Relaxed structures from a DFT study of these cases:
- a 2-atom Al cluster on α-cristobalite SiO2(101) with 4.9 single silanols per nm²
- a single Al adatom on α-cristobalite SiO2(101) with 4.9 single silanols per nm²
- a 3-atom Al cluster on α-cristobalite SiO2(101) with 4.9 single silanols per nm²
- a 4-atom Al cluster on α-cristobalite SiO2(101) with 4.9 single silanols per nm²
- a 5-atom Al cluster on α-cristobalite SiO2(101) with 4.9 single silanols per nm²
- a 6-atom Al cluster on α-cristobalite SiO2(101) with 4.9 single silanols per nm²

They can include metastable forms and reference structures, such as a clean host or a free molecule. Learned potentials proposed many of the starting structures, and made any amorphous part.

A slab (Al5H16O64Si32, net moment 1 μB), relaxed in r2SCAN+rVV10 with the first 40 atoms held:
117
Lattice="12.8567 0 0 -2.0524 12.6918 0 0 0 26.8" pbc="T T F"
H 7.08 2.814 2
H 3.353 5.987 2
H -0.375 9.16 2
H 8.755 12.333 2
H 1.73 0.184 2.474
H 10.859 3.357 2.474
H 7.132 6.53 2.474
H 3.405 9.703 2.474
O 5.86 1.102 3.332
O 2.133 4.275 3.332
O 11.262 7.448 3.332
O 7.535 10.621 3.332
Si 6.589 2.542 3.355
Si 2.862 5.715 3.355
Si -0.866 8.888 3.355
Si 8.264 12.061 3.355
Si 2.254 0.294 3.843
O 9.267 0.518 3.774
Si 11.383 3.467 3.843
O 5.539 3.691 3.774
Si 7.656 6.64 3.843
O 1.812 6.864 3.774
Si 3.929 9.813 3.843
O 10.941 10.037 3.774
O 0 2.816 3.898
O 9.129 5.989 3.898
O 5.402 9.162 3.898
O 1.675 12.335 3.898
Si 5.232 0.017 4.345
O 2.383 1.84 4.29
Si 1.505 3.19 4.345
O 11.512 5.013 4.29
Si 10.634 6.363 4.345
O 7.785 8.186 4.29
Si 6.907 9.536 4.345
O 4.058 11.359 4.29
O 7.806 2.578 4.414
O 4.078 5.75 4.414
O 0.351 8.923 4.414
O 9.48 12.096 4.414
Si 9.106 1.719 4.845
Si 5.38 4.892 4.847
Si 1.639 8.066 4.849
O -0.774 12.186 4.848
O 10.401 2.681 4.863
O 6.681 5.85 4.869
O 2.951 9.009 4.861
Si 10.778 11.231 4.869
O 5.311 0.708 5.802
O 1.579 3.877 5.801
O 10.64 6.99 5.83
O 6.882 10.088 5.87
O 8.922 1.129 6.337
O 1.334 7.517 6.336
O 5.237 4.298 6.352
O 10.614 10.685 6.38
O 5.129 8.517 7.129
O -0.11 2.463 7.203
Si 0.866 3.738 7.232
O 1.934 11.706 7.231
Si 4.701 0.458 7.269
O 9.162 5.365 7.29
Si 9.942 6.806 7.261
Si 6.104 9.818 7.26
O -0.018 5.047 7.529
O 3.655 1.642 7.611
O 8.924 8.004 7.565
O 5.252 11.143 7.62
O 0.667 0.061 7.784
Si 9.475 1.31 7.845
Si -1.624 11.14 7.826
Si 5.622 4.557 7.896
Si 1.825 7.715 7.86
O 10.967 0.758 8.031
O 3.207 6.887 8.01
O -0.191 10.404 8.013
Si 12.502 1.228 8.226
O 9.491 2.894 8.222
O 5.663 6.159 8.201
O 2.136 9.26 8.197
O 7.112 4.054 8.3
Si 4.673 7.472 8.284
Si 1.355 10.67 8.336
O 5.875 0.502 8.385
O 2.005 3.595 8.374
Si 8.699 4.27 8.367
O 11.059 6.777 8.423
O 7.079 9.502 8.505
Si 3.332 2.751 8.742
O 8.483 0.512 8.832
O 4.577 3.788 8.845
Si -0.42 6.02 8.755
Si 5.105 12.28 8.767
O 0.756 7.112 8.913
Si 8.351 8.586 9.019
H 6.94 6.651 9.064
O 10.295 10.825 9.058
O 7.638 7.088 9.617
O -0.121 1.706 9.76
O 4.704 8.084 9.774
O 1.57 11.311 9.817
O 9.096 4.835 9.916
H 0.786 1.668 10.092
O -0.766 5.159 10.095
H 5.435 8.63 10.082
O 2.977 2.04 10.159
H 10.017 4.633 10.179
H 2.417 11.142 10.247
O 4.784 11.634 10.221
H 3.437 1.226 10.389
H -0.121 4.541 10.451
Al 9.884 9.87 10.453
H 5.522 11.303 10.748
Al 8.473 6.308 11.113
Al 10.476 7.87 11.987
Al 8.031 9.224 12.073
Al 8.615 6.953 13.468

A slab (Al5H16O64Si32, net moment 1 μB), relaxed in r2SCAN+rVV10 with the first 40 atoms held:
117
Lattice="12.8567 0 0 -2.0524 12.6918 0 0 0 26.8" pbc="T T F"
H 7.08 2.814 2
H 3.353 5.987 2
H -0.375 9.16 2
H 8.755 12.333 2
H 1.73 0.184 2.474
H 10.859 3.357 2.474
H 7.132 6.53 2.474
H 3.405 9.703 2.474
O 5.86 1.102 3.332
O 2.133 4.275 3.332
O 11.262 7.448 3.332
O 7.535 10.621 3.332
Si 6.589 2.542 3.355
Si 2.862 5.715 3.355
Si -0.866 8.888 3.355
Si 8.264 12.061 3.355
Si 2.254 0.294 3.843
O 9.267 0.518 3.774
Si 11.383 3.467 3.843
O 5.539 3.691 3.774
Si 7.656 6.64 3.843
O 1.812 6.864 3.774
Si 3.929 9.813 3.843
O 10.941 10.037 3.774
O 0 2.816 3.898
O 9.129 5.989 3.898
O 5.402 9.162 3.898
O 1.675 12.335 3.898
Si 5.232 0.017 4.345
O 2.383 1.84 4.29
Si 1.505 3.19 4.345
O 11.512 5.013 4.29
Si 10.634 6.363 4.345
O 7.785 8.186 4.29
Si 6.907 9.536 4.345
O 4.058 11.359 4.29
O 7.806 2.578 4.414
O 4.078 5.75 4.414
O 0.351 8.923 4.414
O 9.48 12.096 4.414
Si 1.649 8.065 4.847
Si 10.783 11.237 4.845
Si 9.107 1.722 4.86
O 10.411 2.675 4.864
Si 5.373 4.891 4.854
O 6.681 5.842 4.865
O 2.954 9.018 4.863
O -0.779 12.201 4.865
O 5.252 0.688 5.806
O 1.491 3.828 5.826
O 10.695 6.996 5.823
O 6.911 10.133 5.854
O 5.142 4.322 6.347
O 1.429 7.48 6.331
O 10.615 10.628 6.331
O 8.955 1.187 6.381
Si 4.598 0.418 7.25
O 9.236 5.319 7.219
O 1.775 11.688 7.203
Si 0.879 3.633 7.299
Si 10.035 6.726 7.26
Si 6.286 9.906 7.329
O 0.111 2.204 7.365
O 5.496 8.498 7.357
O 3.564 1.61 7.603
O 8.982 7.914 7.571
O -0.142 4.827 7.654
O 5.313 11.136 7.697
Si 1.972 7.698 7.84
Si -1.719 10.829 7.85
Si 9.405 1.384 7.929
Si 5.665 4.5 7.87
O 7.145 3.868 7.999
O 3.409 6.991 8.006
O -0.244 10.241 8.089
O 10.884 0.772 8.185
O 2.158 9.264 8.18
O -1.647 12.405 8.195
O 5.772 0.437 8.347
Si 8.657 4.305 8.338
O 5.791 6.052 8.289
Si 1.305 10.625 8.342
Si 12.441 1.074 8.384
O 9.518 2.943 8.355
O 2.084 3.669 8.369
O 11.165 6.763 8.409
Si 4.914 7.411 8.417
O 7.479 9.864 8.439
Si 3.355 2.744 8.74
Si 8.833 9.045 8.71
O 4.667 3.68 8.85
Si -0.332 5.966 8.796
O 0.905 7.003 8.833
O 10.098 10.026 8.792
Si 5.028 12.293 8.807
O 8.35 0.606 8.859
O 8.777 5.139 9.744
O 1.522 11.289 9.806
O -0.094 1.623 9.938
O 4.89 7.975 9.925
H 8.728 7.204 10.033
H 0.842 1.892 10.069
O 2.889 2.047 10.14
O 8.737 8.177 10.141
O -0.493 5.224 10.222
H 2.407 11.223 10.194
O 4.621 11.676 10.239
H 5.582 8.515 10.321
H 3.31 1.228 10.423
H 8.947 4.654 10.556
H 5.305 11.596 10.945
H -0.167 5.654 11.014
Al 12.059 1.002 11.749
Al 9.653 0.261 12.098
Al 8.964 8.821 12.056
Al 9.706 11.225 12.069
Al 7.122 10.559 12.424

A slab (Al5H16O64Si32, net moment 1 μB), relaxed in r2SCAN+rVV10 with the first 40 atoms held:
117
Lattice="12.8567 0 0 -2.0524 12.6918 0 0 0 26.8" pbc="T T F"
H 7.08 2.814 2
H 3.353 5.987 2
H -0.375 9.16 2
H 8.755 12.333 2
H 1.73 0.184 2.474
H 10.859 3.357 2.474
H 7.132 6.53 2.474
H 3.405 9.703 2.474
O 5.86 1.102 3.332
O 2.133 4.275 3.332
O 11.262 7.448 3.332
O 7.535 10.621 3.332
Si 6.589 2.542 3.355
Si 2.862 5.715 3.355
Si -0.866 8.888 3.355
Si 8.264 12.061 3.355
Si 2.254 0.294 3.843
O 9.267 0.518 3.774
Si 11.383 3.467 3.843
O 5.539 3.691 3.774
Si 7.656 6.64 3.843
O 1.812 6.864 3.774
Si 3.929 9.813 3.843
O 10.941 10.037 3.774
O 0 2.816 3.898
O 9.129 5.989 3.898
O 5.402 9.162 3.898
O 1.675 12.335 3.898
Si 5.232 0.017 4.345
O 2.383 1.84 4.29
Si 1.505 3.19 4.345
O 11.512 5.013 4.29
Si 10.634 6.363 4.345
O 7.785 8.186 4.29
Si 6.907 9.536 4.345
O 4.058 11.359 4.29
O 7.806 2.578 4.414
O 4.078 5.75 4.414
O 0.351 8.923 4.414
O 9.48 12.096 4.414
Si 9.106 1.721 4.85
Si 5.372 4.887 4.846
O 10.407 2.678 4.863
O 6.677 5.844 4.866
Si 1.658 8.068 4.855
O 2.955 9.026 4.861
Si 10.775 11.239 4.854
O -0.774 12.186 4.864
O 5.268 0.648 5.826
O 1.539 3.844 5.817
O 10.655 6.969 5.844
O 6.9 10.17 5.83
O 8.927 1.156 6.35
O 5.132 4.273 6.318
O 1.538 7.5 6.362
O 10.529 10.691 6.354
O 0.151 2.103 7.192
Si 4.619 0.403 7.28
Si 0.894 3.539 7.256
O 9.156 5.355 7.285
Si 9.996 6.735 7.296
Si 6.286 9.965 7.302
O 1.783 11.682 7.264
O 5.543 8.521 7.356
O 3.589 1.607 7.595
O -0.183 4.699 7.61
O 9.022 7.973 7.641
O 5.27 11.152 7.674
Si 5.652 4.438 7.837
Si 9.429 1.365 7.874
Si 1.984 7.721 7.909
Si 11.088 10.856 7.867
O 7.119 3.786 7.993
O -0.305 10.201 7.953
O 10.905 0.755 8.086
O 5.816 6.013 8.177
O 3.461 7.123 8.217
O 9.536 2.931 8.273
Si 8.622 4.259 8.349
O 2.056 9.275 8.306
O -1.642 12.409 8.3
O 5.786 0.448 8.395
Si 12.452 1.107 8.353
O 2.044 3.587 8.385
O 11.163 6.685 8.422
Si 5.027 7.394 8.387
O 7.492 10 8.377
Si 1.198 10.645 8.367
Si -0.332 5.874 8.705
O 8.395 0.594 8.837
Si 3.349 2.704 8.765
O 4.626 3.701 8.838
O 0.913 6.871 8.77
Si 8.786 9.118 8.761
Si 5.053 12.305 8.808
O 10.082 10.067 8.865
O -0.224 1.873 9.785
O 8.74 4.986 9.8
O 1.273 11.419 9.785
O 5.449 7.917 9.926
H 6.417 8.061 10.038
H -0.556 4.138 10.134
H 0.651 1.815 10.195
O 2.989 1.966 10.162
O -0.45 5.106 10.185
O 8.329 8.434 10.173
H 3.342 1.08 10.31
O 4.755 11.703 10.269
H 8.523 4.486 10.59
H 8.891 7.767 10.581
H 1.283 10.863 10.595
H 5.409 11.219 10.776
Al 4.649 7.773 11.802
Al 0.103 5.761 12.054
Al 2.477 6.577 12.096
Al 0.38 8.318 12.177
Al 2.648 9.276 12.194

A slab (Al5H16O64Si32, net moment 1 μB), relaxed in r2SCAN+rVV10 with the first 40 atoms held:
117
Lattice="12.8567 0 0 -2.0524 12.6918 0 0 0 26.8" pbc="T T F"
H 7.08 2.814 2
H 3.353 5.987 2
H -0.375 9.16 2
H 8.755 12.333 2
H 1.73 0.184 2.474
H 10.859 3.357 2.474
H 7.132 6.53 2.474
H 3.405 9.703 2.474
O 5.86 1.102 3.332
O 2.133 4.275 3.332
O 11.262 7.448 3.332
O 7.535 10.621 3.332
Si 6.589 2.542 3.355
Si 2.862 5.715 3.355
Si -0.866 8.888 3.355
Si 8.264 12.061 3.355
Si 2.254 0.294 3.843
O 9.267 0.518 3.774
Si 11.383 3.467 3.843
O 5.539 3.691 3.774
Si 7.656 6.64 3.843
O 1.812 6.864 3.774
Si 3.929 9.813 3.843
O 10.941 10.037 3.774
O 0 2.816 3.898
O 9.129 5.989 3.898
O 5.402 9.162 3.898
O 1.675 12.335 3.898
Si 5.232 0.017 4.345
O 2.383 1.84 4.29
Si 1.505 3.19 4.345
O 11.512 5.013 4.29
Si 10.634 6.363 4.345
O 7.785 8.186 4.29
Si 6.907 9.536 4.345
O 4.058 11.359 4.29
O 7.806 2.578 4.414
O 4.078 5.75 4.414
O 0.351 8.923 4.414
O 9.48 12.096 4.414
Si 9.106 1.72 4.849
Si 5.379 4.89 4.847
Si 1.654 8.068 4.847
O 10.407 2.677 4.862
O 6.675 5.854 4.865
O 2.955 9.023 4.864
Si 10.775 11.235 4.855
O -0.775 12.188 4.864
O 5.259 0.643 5.832
O 1.497 3.826 5.83
O 10.663 7.016 5.817
O 6.903 10.196 5.816
O 8.916 1.139 6.339
O 5.196 4.294 6.338
O 1.515 7.484 6.349
O 10.555 10.646 6.344
O 9.2 5.361 7.226
Si 4.602 0.448 7.291
O 0.14 2.168 7.341
Si 0.878 3.606 7.307
Si 9.999 6.767 7.261
O 5.481 8.592 7.312
Si 6.267 10.021 7.279
O 1.711 11.755 7.295
O 3.621 1.69 7.601
O 8.974 7.974 7.591
O 5.255 11.215 7.631
O -0.149 4.807 7.654
Si 9.439 1.364 7.857
Si 5.708 4.505 7.858
Si 1.955 7.742 7.881
Si 11.072 10.835 7.87
O -0.314 10.19 8.035
O 10.895 0.711 8.058
O 7.178 3.903 8.096
O 9.586 2.937 8.199
O 5.832 6.099 8.16
O 3.43 7.129 8.207
O 2.086 9.309 8.229
O -1.646 12.395 8.244
Si 4.992 7.446 8.315
O 5.756 0.453 8.422
Si 12.427 1.08 8.409
O 2.08 3.679 8.388
Si 8.725 4.288 8.35
O 11.155 6.775 8.386
O 7.46 10.015 8.36
Si 1.197 10.659 8.369
Si 8.74 9.104 8.726
O 8.375 0.647 8.829
Si 3.379 2.795 8.764
Si -0.362 5.952 8.786
O 0.901 6.972 8.822
Si 5.058 12.338 8.803
O 4.66 3.79 8.85
O 10.046 10.044 8.851
O 8.924 4.951 9.823
O 1.391 11.351 9.823
O 12.518 1.651 9.915
O 5.312 8.006 9.887
H 6.27 8.153 10.081
O 8.249 8.374 10.11
O 3.035 2.085 10.179
O -0.607 5.285 10.236
H 0.526 1.877 10.275
H 9.774 4.8 10.254
O 4.977 11.673 10.267
H 3.457 1.244 10.387
H 8.712 7.577 10.394
H 1.368 10.772 10.608
H 4.165 11.254 10.577
H -0.037 5.587 10.968
Al 4.17 8.033 11.434
Al 1.121 8.179 11.839
Al 2.438 6.013 12.392
Al 2.91 9.688 12.827
Al 4.228 7.231 13.752

A slab (Al5H16O64Si32, net moment 1 μB), relaxed in r2SCAN+rVV10 with the first 40 atoms held:
117
Lattice="12.8567 0 0 -2.0524 12.6918 0 0 0 26.8" pbc="T T F"
H 7.08 2.814 2
H 3.353 5.987 2
H -0.375 9.16 2
H 8.755 12.333 2
H 1.73 0.184 2.474
H 10.859 3.357 2.474
H 7.132 6.53 2.474
H 3.405 9.703 2.474
O 5.86 1.102 3.332
O 2.133 4.275 3.332
O 11.262 7.448 3.332
O 7.535 10.621 3.332
Si 6.589 2.542 3.355
Si 2.862 5.715 3.355
Si -0.866 8.888 3.355
Si 8.264 12.061 3.355
Si 2.254 0.294 3.843
O 9.267 0.518 3.774
Si 11.383 3.467 3.843
O 5.539 3.691 3.774
Si 7.656 6.64 3.843
O 1.812 6.864 3.774
Si 3.929 9.813 3.843
O 10.941 10.037 3.774
O 0 2.816 3.898
O 9.129 5.989 3.898
O 5.402 9.162 3.898
O 1.675 12.335 3.898
Si 5.232 0.017 4.345
O 2.383 1.84 4.29
Si 1.505 3.19 4.345
O 11.512 5.013 4.29
Si 10.634 6.363 4.345
O 7.785 8.186 4.29
Si 6.907 9.536 4.345
O 4.058 11.359 4.29
O 7.806 2.578 4.414
O 4.078 5.75 4.414
O 0.351 8.923 4.414
O 9.48 12.096 4.414
Si 5.378 4.893 4.845
Si 9.102 1.718 4.852
O 10.408 2.67 4.864
O 6.68 5.847 4.867
Si 1.649 8.067 4.853
O 2.955 9.018 4.864
Si 10.78 11.239 4.854
O -0.773 12.195 4.863
O 5.279 0.671 5.818
O 1.539 3.804 5.838
O 10.646 6.984 5.836
O 6.933 10.152 5.835
O 8.871 1.143 6.342
O 5.173 4.303 6.336
O 1.441 7.518 6.357
O 10.601 10.678 6.355
O 1.855 11.596 7.18
Si 4.645 0.339 7.253
O 0.051 2.158 7.258
Si 0.866 3.55 7.278
O 9.242 5.305 7.284
Si 10.016 6.729 7.302
O 5.535 8.486 7.313
Si 6.321 9.901 7.304
O 3.557 1.488 7.622
O -0.107 4.776 7.636
O 5.294 11.102 7.645
O 9.008 7.935 7.67
Si 9.404 1.312 7.862
Si 5.709 4.489 7.851
Si 1.971 7.68 7.879
Si -1.748 10.878 7.882
O 10.866 0.65 8.003
O 7.166 3.84 8.04
O 3.437 7.023 8.021
O -0.262 10.274 8.072
O 9.559 2.871 8.264
O 5.803 6.035 8.277
O 2.102 9.231 8.324
Si 1.28 10.619 8.348
O -1.639 12.439 8.287
O 5.788 0.399 8.386
Si 12.378 1.089 8.367
O 2.05 3.498 8.399
Si 8.696 4.237 8.38
O 11.194 6.714 8.409
Si 4.965 7.416 8.385
O 7.495 9.926 8.409
Si 3.402 2.689 8.67
O 8.375 0.545 8.846
O 4.659 3.672 8.794
Si -0.326 5.896 8.793
O 0.941 6.899 8.847
Si 8.825 9.084 8.81
O 10.097 10.078 8.841
Si 5.058 12.236 8.776
O 5.158 8.092 9.849
O 1.469 11.411 9.771
O 12.566 1.689 9.857
O 8.759 4.86 9.87
H 12.295 2.589 10.067
H 3.192 0.97 10.173
O 3.293 1.942 10.189
O -0.586 5.146 10.207
H 2.337 11.313 10.188
O 4.684 11.556 10.203
H 9.614 5.059 10.266
O 8.694 8.461 10.292
H 7.934 7.902 10.478
H 5.162 10.764 10.468
H 4.869 7.534 10.599
H 0.086 5.212 10.914
Al 2.763 5.918 11.694
Al 3.419 2.893 11.859
Al 5.132 5.016 12.254
Al 1.613 4.167 13.088
Al 4.259 3.387 14.104

A slab (Al5H16O64Si32, net moment 1 μB), relaxed in r2SCAN+rVV10 with the first 40 atoms held:
117
Lattice="12.8567 0 0 -2.0524 12.6918 0 0 0 26.8" pbc="T T F"
H 7.08 2.814 2
H 3.353 5.987 2
H -0.375 9.16 2
H 8.755 12.333 2
H 1.73 0.184 2.474
H 10.859 3.357 2.474
H 7.132 6.53 2.474
H 3.405 9.703 2.474
O 5.86 1.102 3.332
O 2.133 4.275 3.332
O 11.262 7.448 3.332
O 7.535 10.621 3.332
Si 6.589 2.542 3.355
Si 2.862 5.715 3.355
Si -0.866 8.888 3.355
Si 8.264 12.061 3.355
Si 2.254 0.294 3.843
O 9.267 0.518 3.774
Si 11.383 3.467 3.843
O 5.539 3.691 3.774
Si 7.656 6.64 3.843
O 1.812 6.864 3.774
Si 3.929 9.813 3.843
O 10.941 10.037 3.774
O 0 2.816 3.898
O 9.129 5.989 3.898
O 5.402 9.162 3.898
O 1.675 12.335 3.898
Si 5.232 0.017 4.345
O 2.383 1.84 4.29
Si 1.505 3.19 4.345
O 11.512 5.013 4.29
Si 10.634 6.363 4.345
O 7.785 8.186 4.29
Si 6.907 9.536 4.345
O 4.058 11.359 4.29
O 7.806 2.578 4.414
O 4.078 5.75 4.414
O 0.351 8.923 4.414
O 9.48 12.096 4.414
Si 9.107 1.719 4.845
Si 5.381 4.893 4.848
O -0.774 12.187 4.849
O 10.402 2.682 4.862
O 6.68 5.851 4.869
Si 1.638 8.066 4.85
O 2.951 9.009 4.862
Si 10.778 11.231 4.869
O 5.311 0.705 5.803
O 1.582 3.883 5.798
O 10.638 6.998 5.825
O 6.882 10.089 5.87
O 8.925 1.128 6.337
O 1.329 7.517 6.338
O 5.244 4.299 6.355
O 10.612 10.688 6.383
O 5.134 8.514 7.133
O -0.099 2.451 7.187
Si 0.868 3.733 7.227
O 1.935 11.696 7.229
Si 4.698 0.45 7.267
O 9.174 5.36 7.281
Si 9.938 6.809 7.254
Si 6.107 9.819 7.261
O -0.031 5.032 7.527
O 3.649 1.631 7.608
O 8.911 7.997 7.561
O 5.25 11.141 7.62
O 0.665 0.058 7.803
Si 9.473 1.312 7.847
Si -1.631 11.137 7.832
Si 5.625 4.554 7.9
Si 1.817 7.707 7.864
O 10.967 0.763 8.038
O 3.204 6.887 8.006
O -0.197 10.403 8.02
Si 12.502 1.232 8.226
O 9.489 2.895 8.223
O 5.658 6.157 8.212
O 2.122 9.251 8.212
O 7.118 4.065 8.312
Si 4.668 7.472 8.285
Si 1.349 10.668 8.339
O 5.87 0.498 8.385
O 2.007 3.596 8.368
Si 8.708 4.276 8.37
O 11.063 6.793 8.41
O 7.084 9.511 8.507
Si 3.33 2.744 8.737
Si -0.432 6.011 8.747
O 8.48 0.512 8.83
O 4.581 3.775 8.843
Si 5.103 12.278 8.766
O 0.757 7.086 8.917
Si 8.343 8.577 9.02
H 6.918 6.648 9.055
O 10.285 10.817 9.062
O 7.619 7.086 9.611
O -0.116 1.739 9.752
O 4.693 8.086 9.774
O 1.567 11.32 9.815
O 9.118 4.854 9.908
H 0.79 1.69 10.085
H 10.067 4.724 10.135
O -0.818 5.142 10.075
H 5.431 8.613 10.096
O 2.971 2.029 10.152
H 2.419 11.162 10.241
O 4.78 11.633 10.219
H 3.404 1.194 10.36
H -0.221 4.457 10.395
Al 9.88 9.852 10.451
H 5.517 11.293 10.743
Al 8.448 6.3 11.109
Al 10.465 7.855 11.976
Al 8.034 9.184 12.067
Al 8.599 6.94 13.459

A slab (Al5H16O64Si32, net moment 1 μB), relaxed in PBEsol with the first 40 atoms held:
117
Lattice="12.8567 0 0 -2.0524 12.6918 0 0 0 26.8" pbc="T T F"
H 7.08 2.814 2
H 3.353 5.987 2
H -0.375 9.16 2
H 8.755 12.333 2
H 1.73 0.184 2.474
H 10.859 3.357 2.474
H 7.132 6.53 2.474
H 3.405 9.703 2.474
O 5.86 1.102 3.332
O 2.133 4.275 3.332
O 11.262 7.448 3.332
O 7.535 10.621 3.332
Si 6.589 2.542 3.355
Si 2.862 5.715 3.355
Si -0.866 8.888 3.355
Si 8.264 12.061 3.355
Si 2.254 0.294 3.843
O 9.267 0.518 3.774
Si 11.383 3.467 3.843
O 5.539 3.691 3.774
Si 7.656 6.64 3.843
O 1.812 6.864 3.774
Si 3.929 9.813 3.843
O 10.941 10.037 3.774
O 0 2.816 3.898
O 9.129 5.989 3.898
O 5.402 9.162 3.898
O 1.675 12.335 3.898
Si 5.232 0.017 4.345
O 2.383 1.84 4.29
Si 1.505 3.19 4.345
O 11.512 5.013 4.29
Si 10.634 6.363 4.345
O 7.785 8.186 4.29
Si 6.907 9.536 4.345
O 4.058 11.359 4.29
O 7.806 2.578 4.414
O 4.078 5.75 4.414
O 0.351 8.923 4.414
O 9.48 12.096 4.414
Si 9.11 1.722 4.876
O 10.419 2.676 4.88
Si 5.374 4.889 4.869
O 6.687 5.842 4.882
Si 1.652 8.065 4.86
O 2.961 9.02 4.879
Si 10.786 11.235 4.86
O -0.774 12.204 4.882
O 5.26 0.695 5.809
O 1.483 3.822 5.839
O 10.708 6.99 5.833
O 6.904 10.123 5.87
O 8.961 1.212 6.417
O 5.133 4.328 6.374
O 1.432 7.497 6.359
O 10.627 10.62 6.353
O 9.216 5.316 7.224
O 1.775 11.68 7.206
Si 4.598 0.417 7.254
Si 0.873 3.635 7.323
Si 10.028 6.725 7.268
O 0.101 2.204 7.41
O 5.483 8.491 7.399
Si 6.289 9.898 7.36
O 3.545 1.607 7.594
O 8.972 7.922 7.558
O -0.151 4.835 7.679
O 5.32 11.14 7.732
Si 5.64 4.498 7.913
Si 1.963 7.718 7.882
Si -1.723 10.822 7.886
Si 9.397 1.409 7.979
O 7.126 3.865 8.05
O 3.392 6.99 8.072
O 2.167 9.282 8.246
O -0.239 10.253 8.163
O -1.659 12.402 8.233
O 10.874 0.795 8.267
O 5.769 0.458 8.361
O 9.508 2.969 8.435
O 2.084 3.689 8.396
Si 8.637 4.331 8.377
O 5.771 6.047 8.36
O 11.144 6.766 8.439
Si 1.316 10.653 8.392
Si 12.442 1.081 8.453
Si 4.901 7.42 8.486
O 7.48 9.858 8.48
Si 8.832 9.016 8.747
Si 3.333 2.723 8.755
Si -0.344 5.973 8.83
O 10.104 10.004 8.838
Si 5.018 12.3 8.843
O 8.34 0.623 8.915
O 4.654 3.653 8.899
O 0.883 7.029 8.876
O 8.753 5.214 9.77
O 1.57 11.364 9.84
O -0.044 1.599 10.013
H 8.73 7.109 10.01
O 4.888 7.986 9.999
H 0.933 1.802 10.131
O 2.824 1.972 10.132
O 8.733 8.098 10.15
H 2.494 11.332 10.179
H 3.213 1.096 10.328
O -0.507 5.235 10.268
O 4.557 11.704 10.279
H 5.602 8.531 10.382
H 8.967 4.744 10.593
H 5.258 11.569 10.99
H -0.179 5.693 11.057
Al 12.034 0.922 11.79
Al 9.599 0.191 12.053
Al 8.933 8.724 12.096
Al 9.651 11.141 12.06
Al 7.058 10.479 12.341

A slab (Al5H16O64Si32, net moment 1 μB), relaxed in rev-vdW-DF2 with the first 40 atoms held:
117
Lattice="12.8567 0 0 -2.0524 12.6918 0 0 0 26.8" pbc="T T F"
H 7.08 2.814 2
H 3.353 5.987 2
H -0.375 9.16 2
H 8.755 12.333 2
H 1.73 0.184 2.474
H 10.859 3.357 2.474
H 7.132 6.53 2.474
H 3.405 9.703 2.474
O 5.86 1.102 3.332
O 2.133 4.275 3.332
O 11.262 7.448 3.332
O 7.535 10.621 3.332
Si 6.589 2.542 3.355
Si 2.862 5.715 3.355
Si -0.866 8.888 3.355
Si 8.264 12.061 3.355
Si 2.254 0.294 3.843
O 9.267 0.518 3.774
Si 11.383 3.467 3.843
O 5.539 3.691 3.774
Si 7.656 6.64 3.843
O 1.812 6.864 3.774
Si 3.929 9.813 3.843
O 10.941 10.037 3.774
O 0 2.816 3.898
O 9.129 5.989 3.898
O 5.402 9.162 3.898
O 1.675 12.335 3.898
Si 5.232 0.017 4.345
O 2.383 1.84 4.29
Si 1.505 3.19 4.345
O 11.512 5.013 4.29
Si 10.634 6.363 4.345
O 7.785 8.186 4.29
Si 6.907 9.536 4.345
O 4.058 11.359 4.29
O 7.806 2.578 4.414
O 4.078 5.75 4.414
O 0.351 8.923 4.414
O 9.48 12.096 4.414
Si 9.108 1.718 4.88
O 10.419 2.676 4.891
Si 5.374 4.887 4.873
O 6.689 5.843 4.892
Si 1.65 8.061 4.866
O 2.962 9.018 4.889
Si 10.784 11.232 4.865
O -0.771 12.202 4.892
O 5.258 0.695 5.815
O 1.489 3.838 5.837
O 10.699 7.003 5.833
O 6.912 10.141 5.865
O 8.948 1.173 6.409
O 5.131 4.308 6.374
O 1.418 7.471 6.359
O 10.605 10.611 6.357
O 9.235 5.312 7.242
O 1.782 11.672 7.223
Si 4.594 0.42 7.264
Si 0.872 3.635 7.318
Si 10.03 6.734 7.277
O 0.11 2.191 7.381
O 5.506 8.482 7.385
Si 6.284 9.909 7.351
O 3.533 1.606 7.608
O 8.962 7.925 7.581
O -0.168 4.824 7.683
O 5.287 11.136 7.716
Si 5.671 4.476 7.905
Si 1.98 7.682 7.875
Si -1.712 10.808 7.883
Si 9.415 1.366 7.965
O 7.155 3.823 8.025
O 3.418 6.95 8.029
O -0.234 10.195 8.12
O 10.894 0.728 8.223
O 2.195 9.252 8.23
O -1.605 12.392 8.231
O 5.821 6.033 8.34
O 5.765 0.468 8.38
Si 12.457 1.059 8.424
O 9.554 2.932 8.405
O 2.08 3.69 8.402
Si 8.666 4.291 8.375
O 11.157 6.791 8.444
Si 1.317 10.611 8.381
Si 4.923 7.393 8.457
O 7.474 9.895 8.48
Si 3.34 2.734 8.769
Si -0.345 5.967 8.838
Si 8.822 9.041 8.754
Si 5.013 12.293 8.845
O 8.357 0.594 8.918
O 4.671 3.656 8.904
O 0.912 6.994 8.889
O 10.103 10.022 8.855
O 8.768 5.137 9.79
O 1.524 11.294 9.853
O -0.078 1.607 9.987
O 4.878 7.959 9.977
H 0.883 1.833 10.128
H 8.702 7.173 10.063
O 2.851 2.008 10.166
O 8.704 8.157 10.181
H 2.427 11.244 10.232
O -0.526 5.221 10.274
O 4.575 11.671 10.28
H 3.259 1.157 10.41
H 5.584 8.499 10.374
H 8.98 4.652 10.605
H 5.269 11.544 10.991
H -0.202 5.665 11.072
Al 12.012 0.994 11.838
Al 9.672 11.195 12.139
Al 9.568 0.243 12.165
Al 8.995 8.743 12.183
Al 7.073 10.505 12.458
